Relaxed crystal structures

Sr10Al4Si6O (Immm), relaxed in r2SCAN:
{"group": "Immm", "cell": {"a": 4.828, "b": 13.347, "c": 18.452}, "sites": [["Sr", "2a", 0, 0, 0], ["Sr", "2c", 0.5, 0.5, 0], ["Sr", "4g", 0, 0.3137, 0], ["Sr", "4j", 0.5, 0, 0.3451], ["Sr", "8l", 0, 0.1622, 0.1936], ["Al", "8l", 0, 0.3427, 0.4293], ["Si", "4j", 0.5, 0, 0.1456], ["Si", "8l", 0, 0.179, 0.3687], ["O", "2d", 0.5, 0, 0.5]]}

NaRhSi2O6 (C2/c), relaxed in r2SCAN:
{"group": "C2/c", "cell": {"a": 9.668, "b": 8.786, "c": 5.313, "beta": 107.99}, "sites": [["Na", "4e", 0, 0.2973, 0.25], ["Rh", "4e", 0, 0.91, 0.25], ["Si", "8f", 0.2954, 0.0906, 0.2389], ["O", "8f", 0.1166, 0.083, 0.1438], ["O", "8f", 0.3602, 0.2565, 0.3186], ["O", "8f", 0.3533, 0.0134, 0.0097]]}

LiRhSi2O6 (C2/c), relaxed in r2SCAN:
{"group": "C2/c", "cell": {"a": 9.58, "b": 8.718, "c": 5.334, "beta": 110.49}, "sites": [["Li", "4e", 0, 0.2476, 0.25], ["Rh", "4e", 0, 0.9092, 0.25], ["Si", "8f", 0.1967, 0.4109, 0.7363], ["O", "8f", 0.1187, 0.0853, 0.1508], ["O", "8f", 0.1278, 0.2444, 0.647], ["O", "8f", 0.1427, 0.4835, 0.9672]]}

GaRhSiO5 (Pnnm), relaxed in r2SCAN:
{"group": "Pnnm", "cell": {"a": 7.857, "b": 8.124, "c": 5.905}, "sites": [["Rh", "4e", 0, 0, 0.247], ["Ga", "4g", 0.3625, 0.1352, 0.5], ["Si", "4g", 0.2451, 0.2468, 0], ["O", "4g", 0.409, 0.3617, 0.5], ["O", "4g", 0.4291, 0.3374, 0], ["O", "4g", 0.1071, 0.3968, 0], ["O", "8h", 0.2271, 0.1334, 0.2307]]}

NaScSi2O6 (C2/c), relaxed in PBEsol:
{"group": "C2/c", "cell": {"a": 9.872, "b": 9.043, "c": 5.363, "beta": 107.34}, "sites": [["Na", "4e", 0, 0.3015, 0.25], ["Sc", "4e", 0, 0.8961, 0.25], ["Si", "8f", 0.2904, 0.0875, 0.2432], ["O", "8f", 0.1172, 0.0791, 0.1451], ["O", "8f", 0.3593, 0.2494, 0.3053], ["O", "8f", 0.3508, 0.0064, 0.0207]]}

Na2ScRhSi4O12 (P2/c), relaxed in r2SCAN:
{"group": "P2/n", "cell": {"a": 9.794, "b": 8.881, "c": 5.31, "beta": 107.25}, "sites": [["Na", "2f", 0.75, 0.0554, 0.25], ["Na", "2e", 0.75, 0.453, 0.75], ["Rh", "2f", 0.75, 0.6594, 0.25], ["Sc", "2e", 0.75, 0.8481, 0.75], ["Si", "4g", 0.0436, 0.8336, 0.2431], ["Si", "4g", 0.4559, 0.6536, 0.7616], ["O", "4g", 0.869, 0.8312, 0.153], ["O", "4g", 0.6306, 0.6646, 0.8593], ["O", "4g", 0.1109, -0.0021, 0.3075], ["O", "4g", 0.3889, 0.4909, 0.6796], ["O", "4g", 0.0986, 0.7563, 0.0099], ["O", "4g", 0.3948, 0.733, 0.986]]}

KAlSi3O8 (P-1), relaxed in PBEsol:
{"group": "P-1", "cell": {"a": 7.646, "b": 7.961, "c": 7.263, "alpha": 104.19, "beta": 103.6, "gamma": 113.08}, "sites": [["K", "2i", 0.2895, 0.2706, 0.1349], ["Al", "2i", 0.8239, 0.1989, 0.2179], ["Si", "2i", 0.1902, 0.8316, 0.2326], ["Si", "2i", 0.5905, 0.8312, 0.3408], ["Si", "2i", 0.8189, 0.5911, 0.3513], ["O", "2i", 0.8568, 0.143, 0.9832], ["O", "2i", 0.6263, 0.6385, 0.2851], ["O", "2i", 0.6757, 0.9687, 0.2213], ["O", "2i", 0.9731, 0.692, 0.2409], ["O", "2i", 0.7141, 0.3543, 0.2503], ["O", "2i", 0.3413, 0.7342, 0.2709], ["O", "2i", 0.0709, 0.3153, 0.4039], ["O", "2i", 0.3021, 0.0531, 0.4103]]}

BaAl2Si2O8 (C2/c), relaxed in PBEsol:
{"group": "I2/c", "cell": {"a": 8.638, "b": 13.085, "c": 14.441, "beta": 115.13}, "sites": [["Ba", "8f", 0.2789, -0.0005, 0.0638], ["Si", "8f", 0.0103, 0.1796, 0.1084], ["Al", "8f", 0.0073, 0.1819, 0.6172], ["Al", "8f", 0.705, 0.1226, 0.1729], ["Si", "8f", 0.6961, 0.1143, 0.6733], ["O", "8f", 0.0032, 0.135, 0], ["O", "8f", 0.6129, 0.0003, 0.1425], ["O", "8f", 0.8369, 0.1335, 0.1098], ["O", "8f", 0.8166, 0.1338, 0.6139], ["O", "8f", 0.0192, 0.3028, 0.1186], ["O", "8f", 0.0265, 0.3137, 0.6319], ["O", "8f", 0.1861, 0.1293, 0.194], ["O", "8f", 0.1942, 0.1202, 0.703]]}

LiAlSi3O8 (P-1), relaxed in r2SCAN:
{"group": "P-1", "cell": {"a": 7.245, "b": 7.523, "c": 7.041, "alpha": 110.49, "beta": 97.85, "gamma": 115.57}, "sites": [["Li", "2i", 0.2472, 0.295, 0.1205], ["Al", "2i", 0.8538, 0.1584, 0.1977], ["Si", "2i", 0.1753, 0.8144, 0.2403], ["Si", "2i", 0.5785, 0.7813, 0.2898], ["Si", "2i", 0.78, 0.537, 0.3674], ["O", "2i", 0.9005, 0.1451, 0.9577], ["O", "2i", 0.57, 0.5525, 0.2668], ["O", "2i", 0.7186, 0.8825, 0.1563], ["O", "2i", 0.9646, 0.6471, 0.2702], ["O", "2i", 0.7069, 0.2821, 0.2855], ["O", "2i", 0.325, 0.7034, 0.1963], ["O", "2i", 0.1262, 0.3182, 0.3733], ["O", "2i", 0.3157, 0.0452, 0.4585]]}

BaCaAl4Si4O16 (P-1), relaxed in r2SCAN:
{"group": "P-1", "cell": {"a": 8.415, "b": 9.375, "c": 9.16, "alpha": 89.6, "beta": 82.49, "gamma": 83.59}, "sites": [["Ba", "2i", 0.2112, 0.0582, 0.065], ["Ca", "2i", 0.6891, 0.6073, 0.5556], ["Si", "2i", 0.8996, 0.2908, 0.9305], ["Si", "2i", 0.0033, 0.7911, 0.5592], ["Si", "2i", 0.404, 0.4404, 0.7726], ["Si", "2i", 0.5203, 0.0608, 0.2851], ["Al", "2i", 0.3815, 0.796, 0.436], ["Al", "2i", 0.5229, 0.2991, 0.0493], ["Al", "2i", 0.8905, 0.9365, 0.2977], ["Al", "2i", 0.0302, 0.5529, 0.7808], ["O", "2i", 0.0033, 0.1406, 0.8656], ["O", "2i", 0.4645, 0.1442, 0.1399], ["O", "2i", 0.7185, 0.2483, 0.9704], ["O", "2i", 0.1861, 0.7572, 0.4822], ["O", "2i", 0.9071, 0.4185, 0.8148], ["O", "2i", 0.3985, 0.9391, 0.3153], ["O", "2i", 0.9792, 0.324, 0.0764], ["O", "2i", 0.4959, 0.8231, 0.5811], ["O", "2i", 0.5111, 0.3709, 0.6221], ["O", "2i", 0.9372, 0.6503, 0.6436], ["O", "2i", 0.23, 0.4836, 0.7139], ["O", "2i", 0.7051, 0.9933, 0.2422], ["O", "2i", 0.3941, 0.3372, 0.9149], ["O", "2i", 0.8713, 0.8209, 0.4449], ["O", "2i", 0.498, 0.577, 0.8052], ["O", "2i", 1.006, 0.0761, 0.3255]]}

SrCaSi (Pnma), relaxed in PBEsol:
{"group": "Pnma", "cell": {"a": 7.973, "b": 4.884, "c": 9.015}, "sites": [["Sr", "4c", 0.0217, 0.25, 0.6801], ["Ca", "4c", 0.1489, 0.25, 0.074], ["Si", "4c", 0.7674, 0.25, 0.1058]]}

SrCa2SiO5 (I4/mcm), relaxed in PBEsol:
{"group": "I4/mcm", "cell": {"a": 6.527, "c": 10.569}, "sites": [["Sr", "4a", 0, 0, 0.25], ["Ca", "8h", 0.1849, 0.6849, 0], ["Si", "4b", 0, 0.5, 0.25], ["O", "4c", 0, 0, 0], ["O", "16l", 0.1377, 0.6377, 0.3473]]}

SrCa2SiO5 (I4/mcm), relaxed in r2SCAN:
{"group": "I4/mcm", "cell": {"a": 6.568, "c": 10.588}, "sites": [["Sr", "4a", 0, 0, 0.25], ["Ca", "8h", 0.1852, 0.6852, 0], ["Si", "4b", 0, 0.5, 0.25], ["O", "4c", 0, 0, 0], ["O", "16l", 0.1364, 0.6364, 0.3466]]}

SrCa2SiO5 (R3m), relaxed in r2SCAN:
{"group": "R3m", "cell": {"a": 7.251, "c": 25.559}, "sites": [["Sr", "9b", 0.1661, 0.8339, 0], ["Ca", "9b", 0.1494, 0.8506, 0.2213], ["Ca", "9b", 0.1835, 0.8165, 0.7794], ["Si", "3a", 0, 0, 0.448], ["Si", "3a", 0, 0, 0.6642], ["Si", "3a", 0, 0, 0.8765], ["O", "3a", 0, 0, 0.0568], ["O", "3a", 0, 0, 0.1683], ["O", "3a", 0, 0, 0.2788], ["O", "3a", 0, 0, 0.3845], ["O", "3a", 0, 0, 0.5991], ["O", "3a", 0, 0, 0.8119], ["O", "9b", 0.1221, 0.8779, 0.6864], ["O", "9b", 0.1228, 0.8772, 0.8983], ["O", "9b", 0.2094, 0.7906, 0.1344]]}

SrCa2SiO5 (P-4c2), relaxed in r2SCAN:
{"group": "P-4c2", "cell": {"a": 7.021, "c": 10.24}, "sites": [["Sr", "4e", 0.216, 0.216, 0.25], ["Ca", "4f", 0.2801, 0.2801, 0.75], ["Ca", "4i", 0, 0.5, 0.9761], ["Si", "2c", 0, 0, 0], ["Si", "2d", 0.5, 0.5, 0], ["O", "8j", 0.1785, 0.9387, 0.0933], ["O", "8j", 0.3157, 0.5306, 0.9048], ["O", "4i", 0, 0.5, 0.196]]}

SrCa2SiO5 (P21/c), relaxed in r2SCAN:
{"group": "P2_1/c", "cell": {"a": 7.005, "b": 6.972, "c": 10.199, "beta": 90.09}, "sites": [["Sr", "4e", 0.963, 0.9543, 0.2616], ["Ca", "4e", 0.5283, 0.5258, 0.2385], ["Ca", "4e", 0.7294, 0.2298, 0.9776], ["Si", "4e", 0.7523, 0.7479, -0.0005], ["O", "4e", 0.9532, 0.7146, 0.0768], ["O", "4e", 0.5909, 0.8111, 0.1069], ["O", "4e", 0.7806, 0.9131, 0.8871], ["O", "4e", 0.6878, 0.5517, 0.925], ["O", "4e", 0.7325, 0.2454, 0.1989]]}
